Relaxed surfaces of NiZnCu4 (Pmma)

Miller indices refer to the conventional cell with roughly a = 3.7 Å, b = 3.4 Å, c = 11.0 Å. A slab's termination, or an adsorbate's site, needn't be the most stable one. Unless it was free, the lattice is the bulk crystal's, which may come from another functional.

A (113) slab (32 Cu, 8 Ni and 8 Zn atoms), relaxed in RPBE:
48
Lattice="5.1745 0 0 2.386 13.5787 0 0 0 20.5324" pbc="T T F"
Zn 4.466 1.08 7.006
Zn 3.07 3.35 7.028
Cu 1.778 5.602 7.117
Cu 4.386 5.592 7.128
Cu 3.072 7.857 7.098
Cu 5.658 7.864 7.092
Cu 4.339 10.13 7.055
Cu 6.925 10.127 7.086
Cu 3.014 12.404 7.068
Cu 5.582 12.402 7.097
Ni 1.852 1.104 7.233
Ni 5.673 3.333 7.234
Ni 3.182 1.886 9.233
Cu 3.115 6.4 9.22
Cu 5.703 6.388 9.214
Cu 1.798 8.635 9.181
Cu 4.39 8.65 9.179
Cu 3.066 10.903 9.153
Cu 5.643 10.897 9.165
Zn 4.303 13.16 9.224
Ni 6.902 13.199 9.175
Zn 0.573 1.882 9.29
Cu 1.853 4.144 9.25
Cu 4.421 4.149 9.266
Zn 6.987 11.697 11.243
Zn 3.258 0.419 11.309
Cu 1.857 7.191 11.319
Cu 4.446 7.179 11.312
Cu 3.139 9.43 11.267
Cu 5.708 9.435 11.282
Ni 4.379 11.693 11.299
Ni 0.659 0.38 11.358
Cu 1.917 2.682 11.367
Cu 4.495 2.676 11.379
Cu 3.171 4.929 11.354
Cu 5.763 4.944 11.352
Ni 1.887 10.246 13.298
Ni 5.709 12.474 13.299
Cu 1.979 1.176 13.435
Cu 0.636 3.452 13.446
Cu 1.902 5.715 13.44
Cu 4.489 5.721 13.434
Cu 3.175 7.987 13.404
Cu 5.782 7.976 13.415
Cu 4.547 1.174 13.464
Cu 3.221 3.448 13.477
Zn 4.491 10.229 13.504
Zn 3.094 12.498 13.526

A (113) slab with H added as an adsorbate (32 Cu, 1 H, 8 Ni and 8 Zn atoms), relaxed in RPBE with the first 24 atoms held:
49
Lattice="5.1745 0 0 2.386 13.5787 0 0 0 20.5324" pbc="T T F"
Zn 4.466 1.08 5.756
Zn 3.07 3.35 5.778
Cu 3.072 7.857 5.848
Cu 5.658 7.864 5.842
Cu 4.339 10.13 5.805
Cu 6.925 10.127 5.836
Cu 3.014 12.404 5.818
Cu 5.582 12.402 5.847
Cu 1.778 5.602 5.867
Cu 4.386 5.592 5.878
Ni 1.852 1.104 5.983
Ni 5.673 3.333 5.984
Cu 1.798 8.635 7.931
Cu 4.39 8.65 7.929
Cu 3.066 10.903 7.903
Cu 5.643 10.897 7.915
Ni 6.902 13.199 7.925
Zn 0.573 1.882 8.04
Ni 3.182 1.886 7.983
Cu 1.853 4.144 8
Cu 4.421 4.149 8.016
Cu 3.115 6.4 7.97
Cu 5.703 6.388 7.964
Zn 4.303 13.16 7.974
Cu 3.136 9.441 10.023
Cu 5.713 9.443 10.031
Zn 6.98 11.699 9.983
Ni 0.654 0.383 10.113
Zn 3.262 0.413 10.069
Cu 1.921 2.686 10.111
Cu 4.496 2.683 10.125
Cu 3.172 4.934 10.101
Cu 5.763 4.951 10.098
Cu 1.86 7.196 10.062
Cu 4.446 7.184 10.053
Ni 4.368 11.7 10.055
Cu 3.179 7.998 12.145
Ni 1.898 10.27 12.087
Ni 5.738 12.468 12.097
Cu 1.998 1.186 12.181
Cu 4.562 1.206 12.213
Cu 0.647 3.464 12.189
Cu 3.23 3.46 12.225
Cu 1.91 5.722 12.184
Cu 4.494 5.73 12.178
Cu 5.79 7.977 12.151
Zn 4.501 10.224 12.233
Zn 3.14 12.53 12.263
H 6.717 11.545 13.086

A (113) slab with H added as an adsorbate (32 Cu, 1 H, 8 Ni and 8 Zn atoms), relaxed in RPBE with the first 24 atoms held:
49
Lattice="5.1745 0 0 2.386 13.5787 0 0 0 20.5324" pbc="T T F"
Zn 4.466 1.08 5.756
Zn 3.07 3.35 5.778
Cu 3.072 7.857 5.848
Cu 5.658 7.864 5.842
Cu 4.339 10.13 5.805
Cu 6.925 10.127 5.836
Cu 3.014 12.404 5.818
Cu 5.582 12.402 5.847
Cu 1.778 5.602 5.867
Cu 4.386 5.592 5.878
Ni 1.852 1.104 5.983
Ni 5.673 3.333 5.984
Cu 1.798 8.635 7.931
Cu 4.39 8.65 7.929
Cu 3.066 10.903 7.903
Cu 5.643 10.897 7.915
Ni 6.902 13.199 7.925
Zn 0.573 1.882 8.04
Ni 3.182 1.886 7.983
Cu 1.853 4.144 8
Cu 4.421 4.149 8.016
Cu 3.115 6.4 7.97
Cu 5.703 6.388 7.964
Zn 4.303 13.16 7.974
Cu 3.135 9.435 10.008
Cu 5.701 9.44 10.027
Ni 4.375 11.693 10.05
Zn 6.99 11.69 10.003
Ni 0.661 0.386 10.106
Zn 3.261 0.422 10.052
Cu 1.917 2.686 10.116
Cu 4.494 2.679 10.129
Cu 3.17 4.931 10.095
Cu 5.758 4.948 10.093
Cu 1.854 7.188 10.054
Cu 4.443 7.197 10.092
Ni 5.712 12.483 12.037
Ni 1.875 10.242 12.113
Cu 1.982 1.179 12.181
Cu 4.549 1.178 12.215
Cu 0.635 3.45 12.192
Cu 3.226 3.449 12.225
Cu 1.904 5.693 12.169
Cu 4.49 5.731 12.179
Cu 3.181 7.992 12.183
Cu 5.783 7.979 12.197
Zn 4.492 10.26 12.239
Zn 3.088 12.509 12.284
H 1.916 8.881 13.046

A (113) slab with H added as an adsorbate (32 Cu, 1 H, 8 Ni and 8 Zn atoms), relaxed in RPBE with the first 24 atoms held:
49
Lattice="5.1745 0 0 2.386 13.5787 0 0 0 20.5324" pbc="T T F"
Zn 4.466 1.08 5.756
Zn 3.07 3.35 5.778
Cu 3.072 7.857 5.848
Cu 5.658 7.864 5.842
Cu 4.339 10.13 5.805
Cu 6.925 10.127 5.836
Cu 3.014 12.404 5.818
Cu 5.582 12.402 5.847
Cu 1.778 5.602 5.867
Cu 4.386 5.592 5.878
Ni 1.852 1.104 5.983
Ni 5.673 3.333 5.984
Cu 1.798 8.635 7.931
Cu 4.39 8.65 7.929
Cu 3.066 10.903 7.903
Cu 5.643 10.897 7.915
Ni 6.902 13.199 7.925
Zn 0.573 1.882 8.04
Ni 3.182 1.886 7.983
Cu 1.853 4.144 8
Cu 4.421 4.149 8.016
Cu 3.115 6.4 7.97
Cu 5.703 6.388 7.964
Zn 4.303 13.16 7.974
Zn 3.254 0.416 10.046
Cu 3.139 9.438 10.007
Cu 5.707 9.441 10.025
Zn 6.982 11.715 9.998
Ni 0.657 0.391 10.117
Cu 1.92 2.673 10.13
Cu 4.489 2.669 10.141
Cu 3.166 4.933 10.098
Cu 5.759 4.947 10.094
Cu 1.855 7.197 10.066
Cu 4.442 7.186 10.058
Ni 4.384 11.7 10.059
Ni 1.883 10.252 12.03
Cu 3.174 8.003 12.148
Ni 5.71 12.519 12.113
Cu 1.986 1.182 12.218
Cu 0.639 3.452 12.189
Cu 3.222 3.49 12.221
Cu 1.899 5.73 12.182
Cu 4.491 5.736 12.176
Cu 5.779 7.988 12.159
Zn 4.499 10.246 12.249
Cu 4.556 1.189 12.255
Zn 3.1 12.495 12.263
H 3.272 0.277 13.098
